Relaxed structures: SrPO3F

One point defect at a time was put into SrPO3F: O vacancy (site 2 of 3); Sr vacancy; O interstitial. The perfect cell has 24 atoms. Its lattice was held, and the atoms relaxed.

SrPO3F (P21/c), relaxed in r2SCAN:
{"group": "P2_1/c", "cell": {"a": 6.706, "b": 7.117, "c": 8.724, "beta": 128.26}, "sites": [["F", "4e", 0.4418, 0.2042, 0.1225], ["O", "4e", 0.1153, 0.6831, 0.6172], ["O", "4e", 0.1986, 0.0136, 0.7409], ["O", "4e", 0.3528, 0.5995, 0.0493], ["P", "4e", 0.284, 0.6452, 0.1799], ["Sr", "4e", 0.1649, 0.1376, 0.271]]}

SrPO3F (P21/c), relaxed in PBEsol:
{"group": "P2_1/c", "cell": {"a": 6.697, "b": 7.096, "c": 8.699, "beta": 127.99}, "sites": [["F", "4e", 0.4462, 0.2011, 0.1212], ["O", "4e", 0.112, 0.683, 0.6146], ["O", "4e", 0.19, 0.0165, 0.7374], ["O", "4e", 0.3557, 0.5964, 0.0505], ["P", "4e", 0.2803, 0.643, 0.1783], ["Sr", "4e", 0.1676, 0.135, 0.2714]]}

SrPO3F (P21/c), relaxed in r2SCAN+D4:
{"group": "P2_1/c", "cell": {"a": 6.679, "b": 7.094, "c": 8.698, "beta": 128.44}, "sites": [["F", "4e", 0.4375, 0.2048, 0.1216], ["O", "4e", 0.116, 0.6821, 0.6179], ["O", "4e", 0.2013, 0.0136, 0.7421], ["O", "4e", 0.3525, 0.6008, 0.0479], ["P", "4e", 0.2857, 0.6459, 0.1803], ["Sr", "4e", 0.1627, 0.1383, 0.2701]]}

A neutral O vacancy (site 2 of 3) in SrPO3F (P21/c), 24-atom cell, relaxed in r2SCAN:
23
Lattice="-6.7062 0 0.0212 -1.3253 0 -6.846 0 -7.1174 0" pbc="T T T"
O -5.89 -2.897 -6.458
O -7.854 -1.335 -6.051
F -5.75 -5.65 -5.965
P -7.073 -2.555 -5.594
Sr -3.623 -2.529 -5.269
O -1.277 -3.678 -5.194
O -4.022 -0.051 -5.121
Sr -1.639 -6.171 -4.991
P -4.922 -6.067 -4.638
O -4.143 -4.838 -4.201
F -6.325 -2.111 -4.239
O -6.043 -6.433 -3.698
O -1.986 -0.773 -3.151
F -1.688 -5.054 -2.572
O -4.024 -2.122 -2.557
P -3.192 -0.86 -2.184
Sr -6.506 -1.052 -1.863
Sr -4.317 -4.44 -1.575
O -6.708 -3.52 -1.616
P -0.908 -4.645 -1.214
O -6.821 -5.871 -0.776
F -2.282 -1.443 -0.844
O -2.073 -4.314 -0.32

A neutral O vacancy (site 2 of 3) in SrPO3F (P21/c), 24-atom cell, relaxed in PBEsol:
23
Lattice="-6.6973 0 0.0012 -1.344 0 -6.8559 0 -7.0959 0" pbc="T T T"
O -5.892 -2.906 -6.479
O -7.876 -1.334 -6.098
F -5.736 -5.656 -5.987
P -7.098 -2.564 -5.632
Sr -3.647 -2.532 -5.297
O -1.328 -3.69 -5.227
O -3.989 -0.062 -5.112
Sr -1.627 -6.175 -4.998
P -4.913 -6.058 -4.641
F -6.363 -2.125 -4.257
O -4.146 -4.812 -4.198
O -6.051 -6.435 -3.713
O -1.974 -0.769 -3.166
F -1.666 -5.029 -2.585
O -4.046 -2.104 -2.585
P -3.208 -0.831 -2.217
Sr -6.528 -1.041 -1.886
Sr -4.299 -4.391 -1.596
O -6.67 -3.498 -1.619
P -0.899 -4.623 -1.207
O -6.815 -5.861 -0.776
F -2.313 -1.401 -0.846
O -2.088 -4.276 -0.336

A neutral O vacancy (site 2 of 3) in SrPO3F (P21/c), 24-atom cell, relaxed in r2SCAN+D4:
23
Lattice="-6.6785 0 0.0347 -1.3059 0 -6.8056 0 -7.0938 0" pbc="T T T"
O -5.847 -2.883 -6.418
O -7.806 -1.324 -5.998
F -5.732 -5.631 -5.931
P -7.023 -2.544 -5.546
O -1.252 -3.665 -5.154
Sr -3.588 -2.518 -5.223
O -4.006 -0.054 -5.092
Sr -1.632 -6.146 -4.965
P -4.9 -6.043 -4.607
O -4.115 -4.817 -4.175
F -6.267 -2.1 -4.196
O -6.015 -6.401 -3.659
O -1.968 -0.776 -3.134
F -1.697 -5.04 -2.56
O -4.001 -2.123 -2.53
P -3.169 -0.859 -2.162
Sr -6.463 -1.05 -1.835
Sr -4.305 -4.44 -1.561
O -6.686 -3.506 -1.602
P -0.908 -4.632 -1.208
O -6.788 -5.854 -0.763
F -2.257 -1.435 -0.825
O -2.067 -4.308 -0.304

A neutral Sr vacancy in SrPO3F (P21/c), 24-atom cell, spin-polarized, relaxed in r2SCAN:
23
Lattice="-6.7062 0 0.0212 -1.3253 0 -6.846 0 -7.1174 0" pbc="T T T"
O -5.769 -2.907 -6.422
O -7.772 -1.367 -6.123
F -5.751 -5.668 -6.037
P -6.95 -2.513 -5.582
O -1.184 -3.602 -5.166
Sr -3.499 -2.573 -5.184
O -4.206 -0.116 -4.965
P -5.04 -6.018 -4.682
O -4.384 -4.766 -4.188
F -6.226 -2.018 -4.249
O -6.161 -6.456 -3.753
O -1.957 -0.943 -3.087
F -1.809 -4.85 -2.623
O -3.976 -2.29 -2.481
P -3.105 -1.09 -2.137
O -3.956 -7.018 -1.787
Sr -6.416 -0.976 -1.849
O -6.747 -3.41 -1.626
Sr -4.358 -4.578 -1.521
P -0.955 -4.567 -1.314
O -6.817 -5.8 -1.059
F -2.347 -1.439 -0.752
O -2.038 -4.285 -0.304

A neutral Sr vacancy in SrPO3F (P21/c), 24-atom cell, spin-polarized, relaxed in PBEsol:
23
Lattice="-6.6973 0 0.0012 -1.344 0 -6.8559 0 -7.0959 0" pbc="T T T"
O -5.798 -2.965 -6.442
O -7.7 -1.283 -6.226
F -5.71 -5.7 -6.041
P -6.988 -2.483 -5.635
O -1.288 -3.52 -5.191
Sr -3.572 -2.596 -5.196
O -4.165 -0.163 -4.937
P -5.023 -6.051 -4.658
F -6.242 -2.004 -4.291
O -4.336 -4.785 -4.181
O -6.168 -6.396 -3.722
O -1.953 -0.945 -3.082
F -1.8 -4.828 -2.655
O -3.982 -2.31 -2.491
P -3.116 -1.099 -2.138
Sr -6.416 -0.948 -1.899
O -3.979 -7.001 -1.801
O -6.73 -3.37 -1.665
Sr -4.368 -4.583 -1.522
P -0.957 -4.53 -1.34
O -6.803 -5.764 -1.077
F -2.37 -1.437 -0.738
O -2.055 -4.25 -0.333

A neutral Sr vacancy in SrPO3F (P21/c), 24-atom cell, spin-polarized, relaxed in r2SCAN+D4:
23
Lattice="-6.6785 0 0.0347 -1.3059 0 -6.8056 0 -7.0938 0" pbc="T T T"
O -5.728 -2.879 -6.386
O -7.739 -1.364 -6.055
F -5.743 -5.647 -6.002
P -6.905 -2.507 -5.53
O -1.15 -3.609 -5.129
Sr -3.461 -2.555 -5.143
O -4.184 -0.11 -4.939
P -5.022 -5.992 -4.653
O -4.366 -4.738 -4.164
F -6.173 -2.016 -4.201
O -6.134 -6.431 -3.715
O -1.934 -0.941 -3.078
F -1.813 -4.85 -2.611
O -3.948 -2.283 -2.461
P -3.076 -1.084 -2.121
O -3.926 -6.989 -1.767
Sr -6.374 -0.978 -1.815
O -6.725 -3.405 -1.613
Sr -4.345 -4.561 -1.511
P -0.958 -4.56 -1.305
O -6.793 -5.789 -1.026
F -2.31 -1.429 -0.741
O -2.039 -4.272 -0.295

A neutral O interstitial in SrPO3F (P21/c), 24-atom cell, relaxed in r2SCAN:
25
Lattice="-6.7062 0 0.0212 -1.3253 0 -6.846 0 -7.1174 0" pbc="T T T"
O -6.411 -3.367 -6.168
F -5.572 -5.792 -6.018
O -1.259 -1.35 -5.908
Sr -3.786 -2.537 -5.306
P -7.339 -2.523 -5.212
O -3.893 -0.082 -4.957
Sr -1.608 -6.067 -4.917
P -4.856 -6.094 -4.611
O -1.506 -3.513 -4.565
O -4.122 -4.826 -4.213
F -6.231 -2.007 -4.208
O -6.03 -6.419 -3.732
O -1.674 -0.669 -3.1
O -3.671 -2.202 -2.721
F -1.622 -5.123 -2.432
P -2.873 -0.999 -2.254
O -3.774 -6.984 -1.827
O -6.587 -3.511 -1.734
Sr -6.117 -0.994 -1.702
Sr -4.163 -4.478 -1.599
P -0.739 -4.609 -1.19
F -2.109 -1.433 -0.893
O -6.633 -5.807 -0.707
O -1.83 -4.228 -0.219
O -4.324 -2.391 -0.132

A neutral O interstitial in SrPO3F (P21/c), 24-atom cell, relaxed in PBEsol:
25
Lattice="-6.6973 0 0.0012 -1.344 0 -6.8559 0 -7.0959 0" pbc="T T T"
O -6.432 -3.374 -6.205
F -5.552 -5.782 -6.041
O -1.287 -1.336 -5.931
Sr -3.812 -2.535 -5.325
P -7.363 -2.518 -5.247
O -3.872 -0.094 -4.954
Sr -1.611 -6.06 -4.917
P -4.85 -6.082 -4.617
O -1.549 -3.513 -4.582
O -4.12 -4.804 -4.211
F -6.246 -2.009 -4.236
O -6.044 -6.415 -3.752
O -1.673 -0.667 -3.114
O -3.696 -2.197 -2.744
F -1.61 -5.108 -2.436
P -2.891 -0.986 -2.276
O -3.801 -6.941 -1.86
O -6.55 -3.495 -1.753
Sr -6.112 -0.985 -1.722
Sr -4.145 -4.444 -1.619
P -0.726 -4.589 -1.181
F -2.134 -1.412 -0.899
O -6.618 -5.798 -0.705
O -1.833 -4.194 -0.223
O -4.315 -2.401 -0.139

A neutral O interstitial in SrPO3F (P21/c), 24-atom cell, relaxed in r2SCAN+D4:
25
Lattice="-6.6785 0 0.0347 -1.3059 0 -6.8056 0 -7.0938 0" pbc="T T T"
O -6.364 -3.354 -6.118
F -5.557 -5.78 -5.981
O -1.238 -1.34 -5.873
Sr -3.754 -2.527 -5.27
P -7.289 -2.511 -5.162
Sr -1.598 -6.042 -4.895
O -3.873 -0.085 -4.924
P -4.833 -6.072 -4.577
O -1.482 -3.5 -4.527
O -4.096 -4.805 -4.188
F -6.179 -1.994 -4.163
O -6.002 -6.388 -3.689
O -1.654 -0.671 -3.084
O -3.646 -2.204 -2.698
F -1.629 -5.11 -2.424
P -2.849 -1 -2.234
O -3.748 -6.963 -1.804
O -6.568 -3.496 -1.718
Sr -6.084 -0.991 -1.675
Sr -4.154 -4.469 -1.584
P -0.743 -4.596 -1.186
F -2.08 -1.431 -0.876
O -6.604 -5.791 -0.694
O -1.83 -4.224 -0.21
O -4.307 -2.376 -0.128
